Relaxed structures: R-3m Bi(01-12) on P63/mmc Ru2B3(10-12)

6 cells of Bi(01-12) on 3 of Ru2B3(10-12), with [2-1-10] along [1-210]; the film is strained by −3.6% and −4.6% in the plane and +2.3% along its normal. The learned potential PET-MAD placed the film on the substrate, for up to three pairs of terminations. DFT then relaxed up to 6 Å on each side of the interface, with the rest of the substrate held and the rest of the film rigid, and the same atoms of each slab alone.

The interface (B90Bi48Ru60), relaxed in r2SCAN+rVV10:
198
Lattice="8.7211 0 0 0 13.7178 0 0 0 38.4" pbc="T T F"
B 1.454 5.777 7.587
B 4.361 5.777 7.587
B 7.268 5.777 7.587
Ru 0.001 7.178 7.73
Ru 2.908 7.178 7.73
Ru 5.815 7.178 7.73
Ru -0.001 11.227 7.971
Ru 2.906 11.227 7.971
Ru 5.813 11.227 7.971
B 1.446 12.819 8.075
B 4.353 12.819 8.075
B 7.26 12.819 8.075
B 1.455 2.902 8.418
B 4.362 2.902 8.418
B 7.269 2.902 8.418
Ru 0.002 4.451 8.604
Ru 2.909 4.451 8.604
Ru 5.816 4.451 8.604
B 0 9.13 8.584
B 2.906 9.13 8.584
B 5.814 9.13 8.584
Ru 1.457 0.86 9.146
Ru 4.364 0.86 9.146
Ru 7.271 0.86 9.146
B 1.453 10.099 9.071
B 4.36 10.099 9.071
B 7.268 10.099 9.071
B 0.003 2.415 9.28
B 2.91 2.415 9.28
B 5.817 2.415 9.28
B 0.002 6.45 9.617
B 2.909 6.45 9.617
B 5.816 6.45 9.617
Ru 1.454 8.098 9.95
Ru 4.361 8.098 9.95
Ru 7.268 8.098 9.95
Ru 1.452 12.01 10.201
Ru 4.359 12.01 10.201
Ru 7.266 12.01 10.201
B 0 13.65 10.44
B 2.907 13.65 10.44
B 5.814 13.65 10.44
B 0 3.828 10.648
B 2.906 3.828 10.648
B 5.814 3.828 10.648
Ru 1.454 5.441 10.948
Ru 4.361 5.441 10.948
Ru 7.268 5.441 10.948
B 1.453 9.982 10.951
B 4.36 9.982 10.951
B 7.267 9.982 10.951
Ru 0.001 1.827 11.493
Ru 2.908 1.827 11.493
Ru 5.815 1.827 11.493
B 2.906 11.003 11.456
B 5.813 11.003 11.456
B 8.72 11.003 11.456
B 1.454 3.42 11.73
B 4.361 3.42 11.73
B 7.268 3.42 11.73
B 1.455 7.356 11.985
B 4.362 7.356 11.985
B 7.269 7.356 11.985
Ru 0 8.978 12.259
Ru 2.907 8.978 12.259
Ru 5.814 8.978 12.259
Ru -0.001 12.915 12.505
Ru 2.906 12.915 12.505
Ru 5.813 12.915 12.505
B 1.454 0.811 12.766
B 4.361 0.811 12.766
B 7.268 0.811 12.766
B 1.454 4.76 13.012
B 4.361 4.76 13.012
B 7.268 4.76 13.012
Ru 0 6.364 13.281
Ru 2.907 6.364 13.281
Ru 5.814 6.364 13.281
B 0 10.889 13.3
B 2.907 10.889 13.3
B 5.814 10.889 13.3
Ru 1.457 2.732 13.808
Ru 4.361 2.733 13.813
Ru 7.264 2.737 13.814
B 1.456 11.911 13.79
B 4.359 11.915 13.795
B 7.265 11.923 13.797
B 0.002 4.336 14.072
B 2.91 4.337 14.082
B 5.811 4.337 14.08
B 0.001 8.291 14.327
B 2.912 8.28 14.321
B 5.81 8.29 14.327
Ru 1.466 9.883 14.573
Ru 4.35 9.887 14.579
Ru 7.263 9.898 14.578
Ru 1.454 0.107 14.818
Ru 4.361 0.109 14.83
Ru 7.263 0.127 14.841
B 0.009 1.718 15.1
B 2.909 1.716 15.096
B 5.802 1.721 15.135
B 0.005 5.676 15.339
B 2.914 5.675 15.348
B 5.807 5.683 15.343
Ru 1.464 7.267 15.595
Ru 4.354 7.278 15.606
Ru 7.262 7.274 15.586
B 1.459 11.799 15.632
B 4.353 11.804 15.64
B 7.254 11.825 15.64
Ru 0.001 3.644 16.12
Ru 2.92 3.655 16.144
Ru 5.809 3.658 16.139
B 0.001 12.843 16.13
B 2.904 12.835 16.142
B 5.804 12.857 16.16
B 1.458 5.247 16.413
B 4.36 5.266 16.43
B 7.27 5.259 16.389
B 1.473 9.203 16.669
B 4.343 9.208 16.7
B 7.253 9.233 16.675
Ru 0.009 10.832 16.864
Ru 5.784 10.842 16.89
Ru 2.904 10.827 16.959
Ru 8.72 1.042 17.148
Ru 2.911 1.05 17.116
Ru 5.805 1.07 17.206
B 1.485 2.649 17.414
B 7.283 2.631 17.413
B 4.329 2.642 17.51
B 1.441 6.587 17.707
B 4.387 6.613 17.727
B 7.263 6.591 17.693
Ru 5.83 8.178 17.916
Ru 8.71 8.157 17.866
Ru 2.896 8.15 17.991
B 0.047 12.728 17.992
B 5.69 12.749 18.014
B 2.923 12.793 17.967
B 1.448 13.651 18.32
Ru 7.286 4.585 18.402
B 7.245 13.354 18.393
Ru 1.456 4.558 18.478
Ru 4.387 4.592 18.494
B 4.315 13.657 18.511
B 2.906 6.066 18.6
B 8.71 6.119 18.611
B 5.841 6.127 18.675
Bi 1.17 10.314 19.256
Bi 4.622 10.356 19.326
Bi 6.009 2.478 19.678
Bi 0.516 1.913 19.79
Bi 7.304 8.303 20.331
Bi 7.052 12.613 20.734
Bi 3.032 3.51 20.844
Bi 4.182 0.293 20.914
Bi 2.63 7.63 20.854
Bi 0.161 5.407 20.959
Bi 5.205 5.874 21.125
Bi 1.436 12.73 21.429
Bi 2.653 9.773 23.19
Bi 6.918 9.695 23.388
Bi 6.904 0.483 23.565
Bi 2.563 5.106 23.936
Bi 2.522 0.564 24.014
Bi 6.927 5.234 24.047
Bi 4.738 7.821 24.346
Bi 0.461 7.892 24.324
Bi 0.336 3.072 24.406
Bi 4.796 3.079 24.413
Bi 0.295 12.161 24.422
Bi 4.764 12.182 24.442
Bi 2.603 1.05 27.304
Bi 6.964 1.05 27.304
Bi 2.603 5.623 27.304
Bi 6.964 5.623 27.304
Bi 2.603 10.195 27.304
Bi 6.964 10.195 27.304
Bi 0.42 3.159 27.566
Bi 4.781 3.159 27.566
Bi 0.42 7.732 27.566
Bi 4.781 7.732 27.566
Bi 0.42 12.305 27.566
Bi 4.781 12.305 27.566
Bi 2.596 0.927 30.36
Bi 6.957 0.927 30.36
Bi 2.596 5.5 30.36
Bi 6.957 5.5 30.36
Bi 2.596 10.072 30.36
Bi 6.957 10.072 30.36
Bi 0.42 3.449 30.835
Bi 4.78 3.449 30.835
Bi 0.42 8.022 30.835
Bi 4.78 8.022 30.835
Bi 0.42 12.594 30.835
Bi 4.78 12.594 30.835

The strained slab of R-3m Bi(01-12) alone (Bi48), relaxed in r2SCAN+rVV10:
48
Lattice="8.7211 0 0 0 13.7178 0 0 0 24" pbc="T T F"
Bi 3.796 1.629 6.9
Bi 8.156 1.628 6.899
Bi 3.796 6.201 6.899
Bi 8.156 6.201 6.9
Bi 3.796 10.773 6.899
Bi 8.156 10.773 6.899
Bi 1.615 4.147 7.464
Bi 5.976 4.147 7.464
Bi 1.615 8.72 7.465
Bi 5.975 8.72 7.464
Bi 1.615 13.292 7.464
Bi 5.975 13.292 7.464
Bi 3.796 1.835 9.974
Bi 8.157 1.835 9.973
Bi 3.796 6.407 9.974
Bi 8.157 6.408 9.974
Bi 3.796 10.98 9.974
Bi 8.157 10.98 9.974
Bi 1.616 3.93 10.522
Bi 5.977 3.93 10.522
Bi 1.616 8.502 10.522
Bi 5.977 8.502 10.522
Bi 1.616 13.075 10.522
Bi 5.977 13.075 10.522
Bi 3.79 1.683 13.561
Bi 8.151 1.683 13.561
Bi 3.79 6.255 13.561
Bi 8.151 6.255 13.561
Bi 3.79 10.828 13.561
Bi 8.151 10.828 13.561
Bi 1.607 4.146 13.823
Bi 5.968 4.146 13.823
Bi 1.607 8.719 13.823
Bi 5.968 8.719 13.823
Bi 1.607 13.291 13.823
Bi 5.968 13.291 13.823
Bi 3.783 1.806 16.617
Bi 8.143 1.806 16.617
Bi 3.783 6.378 16.617
Bi 8.143 6.378 16.617
Bi 3.783 10.951 16.617
Bi 8.143 10.951 16.617
Bi 1.606 3.856 17.092
Bi 5.967 3.856 17.092
Bi 1.606 8.429 17.092
Bi 5.967 8.429 17.092
Bi 1.606 13.002 17.092
Bi 5.967 13.002 17.092

The interface (B90Bi48Ru60), relaxed in r2SCAN+rVV10:
198
Lattice="8.7211 0 0 0 13.7178 0 0 0 38.4" pbc="T T F"
Ru -0.001 11.203 7.497
Ru 2.906 11.203 7.497
Ru 5.813 11.203 7.497
B 1.451 12.821 7.593
B 4.358 12.821 7.593
B 7.265 12.821 7.593
B 1.456 3.016 7.946
B 4.363 3.016 7.946
B 7.27 3.016 7.946
Ru 0.002 4.475 8.222
Ru 2.909 4.475 8.222
Ru 5.816 4.475 8.222
B 0 9.169 8.237
B 2.907 9.169 8.237
B 5.814 9.169 8.237
Ru 1.457 0.858 8.644
Ru 4.364 0.858 8.644
Ru 7.271 0.858 8.644
B 1.454 10.075 8.555
B 4.361 10.075 8.555
B 7.268 10.075 8.555
B 0.002 2.412 8.718
B 2.909 2.412 8.718
B 5.816 2.412 8.718
B 0.005 6.465 9.029
B 2.913 6.465 9.029
B 5.82 6.465 9.029
Ru 1.454 8.061 9.368
Ru 4.361 8.061 9.368
Ru 7.268 8.061 9.368
Ru 1.452 12.003 9.713
Ru 4.359 12.003 9.713
Ru 7.266 12.003 9.713
B 0 13.646 9.938
B 2.907 13.646 9.938
B 5.814 13.646 9.938
B 0 3.826 10.159
B 2.907 3.826 10.159
B 5.814 3.826 10.159
Ru 1.455 5.465 10.441
Ru 4.362 5.465 10.441
Ru 7.269 5.465 10.441
B 1.453 9.962 10.452
B 4.36 9.962 10.452
B 7.267 9.962 10.452
Ru 0.001 1.826 10.987
Ru 2.908 1.826 10.987
Ru 5.815 1.826 10.987
B 2.906 10.99 10.953
B 5.813 10.99 10.953
B 8.72 10.99 10.953
B 1.454 3.426 11.22
B 4.361 3.426 11.22
B 7.268 3.426 11.22
B 1.455 7.371 11.456
B 4.362 7.371 11.456
B 7.269 7.371 11.456
Ru 0 8.972 11.752
Ru 2.907 8.972 11.752
Ru 5.814 8.972 11.752
Ru 0 12.913 12.002
Ru 2.907 12.913 12.002
Ru 5.814 12.913 12.002
B 1.454 0.825 12.26
B 4.361 0.825 12.26
B 7.268 0.825 12.26
B 1.454 4.76 12.502
B 4.361 4.76 12.502
B 7.268 4.76 12.502
Ru 0 6.364 12.771
Ru 2.907 6.364 12.771
Ru 5.814 6.364 12.771
B 0 10.889 12.79
B 2.907 10.889 12.79
B 5.814 10.889 12.79
Ru 1.454 2.733 13.302
Ru 4.361 2.733 13.302
Ru 7.268 2.733 13.302
B 1.454 11.927 13.283
B 4.361 11.927 13.283
B 7.268 11.927 13.283
B 2.908 4.34 13.57
B 5.814 4.343 13.573
B 8.72 4.34 13.572
B 0.004 8.273 13.827
B 2.902 8.272 13.828
B 5.814 8.271 13.825
Ru 1.454 9.895 14.087
Ru 4.362 9.894 14.079
Ru 7.266 9.894 14.08
Ru 1.452 0.128 14.334
Ru 4.354 0.12 14.313
Ru 7.272 0.121 14.314
B 2.909 1.724 14.587
B 5.813 1.722 14.566
B 8.717 1.725 14.59
B 0.003 5.672 14.848
B 2.902 5.673 14.848
B 5.813 5.673 14.846
Ru 1.453 7.262 15.111
Ru 4.356 7.27 15.102
Ru 7.272 7.268 15.1
B 1.453 11.818 15.125
B 4.363 11.816 15.11
B 7.264 11.817 15.112
Ru 2.914 3.64 15.628
Ru 5.813 3.643 15.635
Ru 8.709 3.641 15.63
B 2.906 12.838 15.622
B 5.813 12.843 15.593
B 8.718 12.84 15.621
B 1.452 5.244 15.941
B 4.361 5.255 15.925
B 7.264 5.255 15.926
B 1.455 9.195 16.154
B 4.361 9.187 16.157
B 7.269 9.185 16.156
Ru 2.926 10.808 16.375
Ru 5.812 10.809 16.377
Ru 8.705 10.808 16.376
Ru 5.81 1.042 16.628
Ru 2.905 1.047 16.681
Ru 8.714 1.049 16.689
B 1.451 2.677 16.928
B 4.389 2.68 16.944
B 7.232 2.677 16.953
B 4.332 6.614 17.222
B 7.3 6.611 17.226
B 1.45 6.582 17.284
Ru 2.908 8.204 17.417
Ru 5.818 8.183 17.413
Ru 8.72 8.201 17.41
B 2.916 12.729 17.502
B 8.699 12.731 17.494
B 5.816 12.755 17.453
B 4.376 0.004 17.834
B 1.448 13.649 17.833
B 7.241 0.013 17.862
Ru 1.452 4.538 17.952
Ru 4.352 4.584 17.985
Ru 7.272 4.581 17.985
B 5.815 6.113 18.068
B 0.009 6.127 18.22
B 2.894 6.126 18.207
B 3.062 10.146 18.404
B 5.786 10.134 18.445
B 8.572 10.135 18.408
Ru 1.442 11.691 18.651
Ru 7.248 11.729 18.669
Ru 4.382 11.753 18.683
Bi 3.088 2.349 19.245
Bi 8.53 2.348 19.25
Bi 1.443 8.854 19.79
Bi 5.873 8.164 20.207
Bi 5.808 3.818 20.429
Bi 5.845 13.367 20.515
Bi 3.605 6.034 20.584
Bi 8.085 5.967 20.622
Bi 1.171 12.993 21.137
Bi 3.52 11.101 21.336
Bi 7.552 10.924 21.377
Bi 1.804 3.842 22.24
Bi 4.088 7.819 23.438
Bi 8.426 7.856 23.429
Bi 4.094 12.304 24.233
Bi 4.2 3.315 24.317
Bi 8.271 3.281 24.383
Bi 8.517 12.298 24.356
Bi 1.902 1.2 24.517
Bi 1.873 6.005 24.503
Bi 6.231 1.05 24.589
Bi 6.26 6.03 24.615
Bi 1.93 10.107 24.7
Bi 6.271 10.198 24.693
Bi 4.061 3.606 27.587
Bi 8.421 3.606 27.587
Bi 4.061 8.178 27.587
Bi 8.421 8.178 27.587
Bi 4.061 12.751 27.587
Bi 8.421 12.751 27.587
Bi 1.878 1.142 27.85
Bi 6.239 1.142 27.85
Bi 1.878 5.715 27.85
Bi 6.239 5.715 27.85
Bi 1.878 10.287 27.85
Bi 6.239 10.287 27.85
Bi 4.054 3.483 30.644
Bi 8.414 3.483 30.644
Bi 4.054 8.055 30.644
Bi 8.414 8.055 30.644
Bi 4.054 12.628 30.644
Bi 8.414 12.628 30.644
Bi 1.877 1.432 31.119
Bi 6.237 1.432 31.119
Bi 1.877 6.005 31.119
Bi 6.237 6.005 31.119
Bi 1.877 10.577 31.119
Bi 6.237 10.577 31.119

The interface (B90Bi48Ru60), relaxed in r2SCAN+rVV10:
198
Lattice="8.7211 0 0 0 13.7178 0 0 0 38.4" pbc="T T F"
B 1.455 3.064 7.532
B 4.362 3.064 7.532
B 7.269 3.064 7.532
Ru 0.001 4.537 7.782
Ru 2.908 4.537 7.782
Ru 5.815 4.537 7.782
B 0.001 9.296 7.959
B 2.908 9.296 7.959
B 5.814 9.296 7.959
B 1.453 10.103 8.102
B 4.36 10.103 8.102
B 7.267 10.103 8.102
Ru 1.454 0.979 8.305
Ru 4.361 0.979 8.305
Ru 7.268 0.979 8.305
B 0.002 2.499 8.32
B 2.909 2.499 8.32
B 5.816 2.499 8.32
B 0.006 6.49 8.601
B 2.913 6.49 8.601
B 5.82 6.49 8.601
Ru 1.456 8.044 8.956
Ru 4.363 8.044 8.956
Ru 7.27 8.044 8.956
Ru 1.456 11.953 9.22
Ru 4.363 11.953 9.22
Ru 7.27 11.953 9.22
B 0.002 13.524 9.326
B 2.909 13.524 9.326
B 5.816 13.524 9.326
B 0 3.847 9.723
B 2.907 3.847 9.723
B 5.814 3.847 9.723
Ru 1.455 5.47 10.002
Ru 4.362 5.47 10.002
Ru 7.269 5.47 10.002
B 1.455 9.973 9.985
B 4.362 9.973 9.985
B 7.269 9.973 9.985
Ru 0 1.817 10.516
Ru 2.907 1.817 10.516
Ru 5.814 1.817 10.516
B 0.001 11.009 10.49
B 2.908 11.009 10.49
B 5.815 11.009 10.49
B 1.454 3.428 10.77
B 4.361 3.428 10.77
B 7.268 3.428 10.77
B 1.455 7.383 11.004
B 4.363 7.383 11.004
B 7.269 7.383 11.004
Ru 0.001 8.981 11.303
Ru 2.908 8.981 11.303
Ru 5.815 8.981 11.303
Ru 0 12.919 11.541
Ru 2.907 12.919 11.541
Ru 5.814 12.919 11.541
B 1.453 0.806 11.791
B 4.36 0.806 11.791
B 7.267 0.806 11.791
B 1.453 4.762 12.048
B 4.36 4.762 12.048
B 7.267 4.762 12.048
Ru 0 6.366 12.317
Ru 2.907 6.366 12.317
Ru 5.814 6.366 12.317
B 0 10.895 12.327
B 2.907 10.895 12.327
B 5.814 10.895 12.327
Ru 1.454 2.733 12.84
Ru 4.361 2.733 12.84
Ru 7.268 2.733 12.84
B 1.454 11.927 12.821
B 4.361 11.927 12.821
B 7.268 11.927 12.821
B 0 4.338 13.109
B 2.907 4.338 13.109
B 5.814 4.338 13.109
B 0 8.286 13.355
B 2.907 8.286 13.355
B 5.814 8.286 13.355
Ru 1.457 9.898 13.62
Ru 4.363 9.899 13.62
Ru 7.263 9.9 13.624
Ru 1.454 0.12 13.872
Ru 4.364 0.119 13.867
Ru 7.266 0.12 13.871
B 2.916 1.728 14.134
B 5.809 1.72 14.146
B 8.718 1.723 14.127
B 2.913 5.675 14.382
B 5.814 5.671 14.381
B 8.717 5.674 14.382
Ru 1.453 7.272 14.632
Ru 4.365 7.272 14.63
Ru 7.265 7.268 14.63
B 1.462 11.813 14.656
B 4.364 11.817 14.66
B 7.259 11.818 14.664
Ru 2.914 3.65 15.181
Ru 5.812 3.641 15.172
Ru 8.719 3.645 15.18
B 2.913 12.841 15.164
B 5.814 12.847 15.183
B 8.718 12.824 15.153
B 1.463 5.267 15.447
B 4.367 5.257 15.459
B 7.251 5.267 15.46
B 1.46 9.196 15.68
B 4.362 9.203 15.676
B 7.26 9.194 15.677
Ru 0.006 10.805 15.905
Ru 2.913 10.812 15.921
Ru 5.804 10.818 15.93
Ru 2.928 1.023 16.194
Ru 5.805 1.021 16.23
Ru 8.705 1.001 16.19
B 1.508 2.63 16.48
B 7.207 2.636 16.495
B 4.369 2.66 16.508
B 4.379 6.624 16.741
B 1.436 6.643 16.755
B 7.263 6.625 16.779
Ru 2.914 8.208 16.936
Ru 5.805 8.224 16.945
Ru -0.001 8.221 16.953
B 0.002 12.695 17.023
B 2.922 12.724 17.022
B 5.805 12.735 17.062
B 1.475 0.001 17.488
B 8.72 2.945 17.48
Ru 1.439 4.603 17.491
Ru 4.369 4.594 17.527
Ru 7.251 4.591 17.492
B 4.353 0.062 17.555
B 7.249 13.714 17.575
B 2.913 6.166 17.669
B 0.003 6.198 17.77
B 5.801 6.232 17.759
B 0.12 10.13 17.929
B 2.981 10.089 17.996
B 5.618 10.089 17.968
Ru 7.269 11.622 18.24
Ru 1.486 11.672 18.29
Ru 4.348 11.694 18.269
Ru 1.435 1.874 18.5
Ru 7.336 1.892 18.567
Ru 4.322 1.977 18.577
B 2.863 3.383 18.573
B 5.864 3.386 18.702
Bi 7.262 8.861 19.355
Bi 3.092 7.647 19.672
Bi 5.89 5.489 20.035
Bi 8.629 13.458 20.019
Bi 0.513 5.966 20.141
Bi 3.193 13.562 20.082
Bi 1.498 10.122 20.646
Bi 5.893 11.908 20.667
Bi 0.2 2.995 20.779
Bi 5.872 1.445 20.979
Bi 3.449 3.575 21.031
Bi 4.437 9.429 21.831
Bi 8.192 11.192 23.292
Bi 8.117 6.619 23.391
Bi 3.645 6.837 23.453
Bi 3.721 2.11 23.913
Bi 8.082 2.266 23.895
Bi 3.718 11.385 24.198
Bi 5.875 4.312 24.44
Bi 6.066 8.609 24.422
Bi 6.091 13.228 24.442
Bi 1.407 13.323 24.381
Bi 1.57 4.275 24.483
Bi 1.37 8.678 24.46
Bi 3.686 1.697 27.367
Bi 8.046 1.697 27.367
Bi 3.686 6.269 27.367
Bi 8.046 6.269 27.367
Bi 3.686 10.842 27.367
Bi 8.046 10.842 27.367
Bi 1.503 4.16 27.63
Bi 5.863 4.16 27.63
Bi 1.503 8.733 27.63
Bi 5.863 8.733 27.63
Bi 1.503 13.305 27.63
Bi 5.863 13.305 27.63
Bi 3.678 1.82 30.424
Bi 8.039 1.82 30.424
Bi 3.678 6.392 30.424
Bi 8.039 6.392 30.424
Bi 3.678 10.965 30.424
Bi 8.039 10.965 30.424
Bi 1.502 3.87 30.898
Bi 5.862 3.87 30.898
Bi 1.502 8.443 30.898
Bi 5.862 8.443 30.898
Bi 1.502 13.016 30.898
Bi 5.862 13.016 30.898
